Relaxed structures from a DFT study of the reaction SiCl2(g) → SiCl2* (addition to dangling bonds; the Si atom bridges the two sites) at the two atoms of the upper terrace's last dimer (bare Si and bare Si) on otherwise H-covered Si(001)-2×1 with rebonded SB steps

They can include metastable forms and reference structures, such as a clean host or a free molecule. Learned potentials proposed many of the starting structures, and made any amorphous part.

A slab (H90Si204), relaxed in r2SCAN+rVV10 with the first 128 atoms held:
294
Lattice="15.3748 0 0 0 30.7495 0 0 0 27.5" pbc="T T F"
H 1.922 0.789 6
H 5.766 0.789 6
H 9.609 0.789 6
H 13.453 0.789 6
H 1.922 3.055 6
H 5.766 3.055 6
H 9.609 3.055 6
H 13.453 3.055 6
H 1.922 4.633 6
H 5.766 4.633 6
H 9.609 4.633 6
H 13.453 4.633 6
H 1.922 6.899 6
H 5.766 6.899 6
H 9.609 6.899 6
H 13.453 6.899 6
H 1.922 8.476 6
H 5.766 8.476 6
H 9.609 8.476 6
H 13.453 8.476 6
H 1.922 10.742 6
H 5.766 10.742 6
H 9.609 10.742 6
H 13.453 10.742 6
H 1.922 12.32 6
H 5.766 12.32 6
H 9.609 12.32 6
H 13.453 12.32 6
H 1.922 14.586 6
H 5.766 14.586 6
H 9.609 14.586 6
H 13.453 14.586 6
H 1.922 16.164 6
H 5.766 16.164 6
H 9.609 16.164 6
H 13.453 16.164 6
H 1.922 18.43 6
H 5.766 18.43 6
H 9.609 18.43 6
H 13.453 18.43 6
H 1.922 20.007 6
H 5.766 20.007 6
H 9.609 20.007 6
H 13.453 20.007 6
H 1.922 22.273 6
H 5.766 22.273 6
H 9.609 22.273 6
H 13.453 22.273 6
H 1.922 23.851 6
H 5.766 23.851 6
H 9.609 23.851 6
H 13.453 23.851 6
H 1.922 26.117 6
H 5.766 26.117 6
H 9.609 26.117 6
H 13.453 26.117 6
H 1.922 27.695 6
H 5.766 27.695 6
H 9.609 27.695 6
H 13.453 27.695 6
H 1.922 29.961 6
H 5.766 29.961 6
H 9.609 29.961 6
H 13.453 29.961 6
Si 1.922 1.922 6.968
Si 5.766 1.922 6.968
Si 9.609 1.922 6.968
Si 13.453 1.922 6.968
Si 1.922 5.766 6.968
Si 5.766 5.766 6.968
Si 9.609 5.766 6.968
Si 13.453 5.766 6.968
Si 1.922 9.609 6.968
Si 5.766 9.609 6.968
Si 9.609 9.609 6.968
Si 13.453 9.609 6.968
Si 1.922 13.453 6.968
Si 5.766 13.453 6.968
Si 9.609 13.453 6.968
Si 13.453 13.453 6.968
Si 1.922 17.297 6.968
Si 5.766 17.297 6.968
Si 9.609 17.297 6.968
Si 13.453 17.297 6.968
Si 1.922 21.14 6.968
Si 5.766 21.14 6.968
Si 9.609 21.14 6.968
Si 13.453 21.14 6.968
Si 1.922 24.984 6.968
Si 5.766 24.984 6.968
Si 9.609 24.984 6.968
Si 13.453 24.984 6.968
Si 1.922 28.828 6.968
Si 5.766 28.828 6.968
Si 9.609 28.828 6.968
Si 13.453 28.828 6.968
Si 0 1.922 8.327
Si 3.844 1.922 8.327
Si 7.687 1.922 8.327
Si 11.531 1.922 8.327
Si 0 5.766 8.327
Si 3.844 5.766 8.327
Si 7.687 5.766 8.327
Si 11.531 5.766 8.327
Si 0 9.609 8.327
Si 3.844 9.609 8.327
Si 7.687 9.609 8.327
Si 11.531 9.609 8.327
Si 0 13.453 8.327
Si 3.844 13.453 8.327
Si 7.687 13.453 8.327
Si 11.531 13.453 8.327
Si 0 17.297 8.327
Si 3.844 17.297 8.327
Si 7.687 17.297 8.327
Si 11.531 17.297 8.327
Si 0 21.14 8.327
Si 3.844 21.14 8.327
Si 7.687 21.14 8.327
Si 11.531 21.14 8.327
Si 0 24.984 8.327
Si 3.844 24.984 8.327
Si 7.687 24.984 8.327
Si 11.531 24.984 8.327
Si 0 28.828 8.327
Si 3.844 28.828 8.327
Si 7.687 28.828 8.327
Si 11.531 28.828 8.327
Si 0 3.843 9.63
Si 3.844 3.843 9.63
Si 7.688 3.843 9.63
Si 11.531 3.843 9.63
Si 3.859 11.526 9.616
Si 7.661 11.523 9.611
Si 11.544 11.526 9.616
Si 15.35 11.527 9.617
Si 3.863 26.911 9.615
Si 7.668 26.911 9.615
Si 11.551 26.911 9.615
Si 15.356 26.911 9.615
Si 3.874 15.38 9.674
Si 7.673 15.38 9.675
Si 11.553 15.381 9.673
Si 15.349 15.381 9.671
Si 3.875 19.22 9.71
Si 7.654 19.221 9.708
Si 11.563 19.22 9.709
Si 15.34 19.219 9.712
Si 3.869 23.057 9.669
Si 7.663 23.057 9.668
Si 11.557 23.058 9.668
Si 15.351 23.057 9.668
Si -0.001 7.716 9.793
Si 3.843 7.715 9.791
Si 7.687 7.716 9.793
Si 11.535 7.715 9.792
Si -0.002 30.719 9.794
Si 3.846 30.719 9.794
Si 7.685 30.719 9.794
Si 11.534 30.719 9.794
Si 1.922 3.843 10.944
Si 5.766 3.841 10.944
Si 9.61 3.84 10.944
Si 13.453 3.842 10.944
Si 1.918 11.496 10.869
Si 9.598 11.483 10.861
Si 9.61 23.066 10.95
Si 1.922 26.94 10.869
Si 9.61 26.946 10.867
Si 5.763 11.573 10.957
Si 13.447 11.575 10.96
Si 1.923 15.381 10.954
Si 9.616 15.375 10.974
Si 1.921 19.22 11.007
Si 9.608 19.234 11.002
Si 1.922 23.057 10.953
Si 5.766 26.859 10.957
Si 13.454 26.86 10.957
Si 5.776 15.427 11.081
Si 13.45 15.429 11.079
Si 5.766 23.013 11.073
Si 13.454 23.013 11.071
Si 9.614 7.745 11.23
Si 1.922 7.755 11.233
Si 5.762 7.767 11.236
Si 13.455 7.772 11.242
Si 5.765 19.226 11.172
Si 13.45 19.222 11.177
Si 1.922 30.679 11.233
Si 5.765 30.66 11.244
Si 9.61 30.681 11.232
Si 13.454 30.66 11.244
Si 1.92 13.392 12.161
Si 9.609 13.378 12.177
Si 1.923 25.044 12.161
Si 9.61 25.052 12.159
Si 5.759 13.461 12.342
Si 13.454 13.467 12.342
Si 1.921 17.27 12.304
Si 9.614 17.281 12.312
Si 1.922 21.169 12.304
Si 9.611 21.182 12.3
Si 5.767 24.97 12.339
Si 13.453 24.97 12.337
Si 1.922 2.009 12.428
Si 5.766 2.002 12.426
Si 9.61 2.008 12.429
Si 13.454 2.002 12.426
Si 1.922 5.676 12.429
Si 5.765 5.68 12.426
Si 9.611 5.671 12.427
Si 13.453 5.681 12.426
Si 1.921 9.846 12.523
Si 9.622 9.83 12.51
Si 5.756 9.861 12.549
Si 1.922 28.589 12.525
Si 9.61 28.595 12.522
Si 13.457 9.869 12.557
Si 5.759 17.282 12.557
Si 13.452 17.276 12.564
Si 5.768 21.171 12.559
Si 13.453 21.172 12.556
Si 5.765 28.561 12.557
Si 13.455 28.56 12.557
Si -0.001 2.637 13.642
Si 3.845 2.637 13.642
Si 7.686 2.636 13.641
Si 11.534 2.635 13.642
Si -0.001 5.048 13.642
Si 3.845 5.047 13.642
Si 7.686 5.047 13.641
Si 11.534 5.046 13.642
Si 0.063 13.13 13.569
Si 3.776 13.128 13.57
Si 7.73 13.053 13.572
Si 11.475 13.115 13.576
Si 0.063 25.305 13.567
Si 3.782 25.305 13.567
Si 7.752 25.318 13.565
Si 11.469 25.315 13.565
Si 0.024 10.631 13.736
Si 3.819 10.628 13.736
Si 7.711 10.567 13.723
Si 11.517 10.618 13.736
Si 0.024 27.804 13.736
Si 3.82 27.804 13.736
Si 7.712 27.811 13.733
Si 11.508 27.809 13.733
Si 0.117 17.182 13.806
Si 3.725 17.183 13.807
Si 11.417 17.2 13.823
Si 7.792 17.26 13.815
Si 0.116 21.259 13.804
Si 3.729 21.259 13.804
Si 7.808 21.289 13.803
Si 11.416 21.279 13.802
Si 8.594 15.09 14.498
Si 10.818 15.083 14.839
Si 0.711 15.067 14.901
Si 3.132 15.066 14.901
Si 0.712 23.372 14.901
Si 3.132 23.372 14.901
Si 8.402 23.395 14.901
Si 10.821 23.389 14.901
H 0 2.111 15.039
H 3.844 2.11 15.039
H 7.686 2.11 15.039
H 11.533 2.109 15.039
H -0.001 5.574 15.039
H 3.845 5.575 15.039
H 7.687 5.574 15.038
H 11.532 5.573 15.039
Si 0.714 19.222 14.982
Si 3.128 19.222 14.983
Si 8.418 19.279 14.998
Si 10.83 19.254 14.99
H 0.041 10.139 15.145
H 3.805 10.134 15.144
H 7.728 10.092 15.138
H 11.488 10.116 15.142
H 0.04 28.295 15.145
H 3.805 28.296 15.145
H 7.728 28.303 15.142
H 11.492 28.301 15.143
H 0.229 15.067 16.315
H 3.616 15.066 16.314
H 0.228 23.371 16.314
H 3.617 23.371 16.314
H 7.912 23.387 16.312
H 11.311 23.384 16.312
H 0.22 19.221 16.392
H 3.623 19.221 16.392
H 7.912 19.26 16.402
H 11.321 19.255 16.4
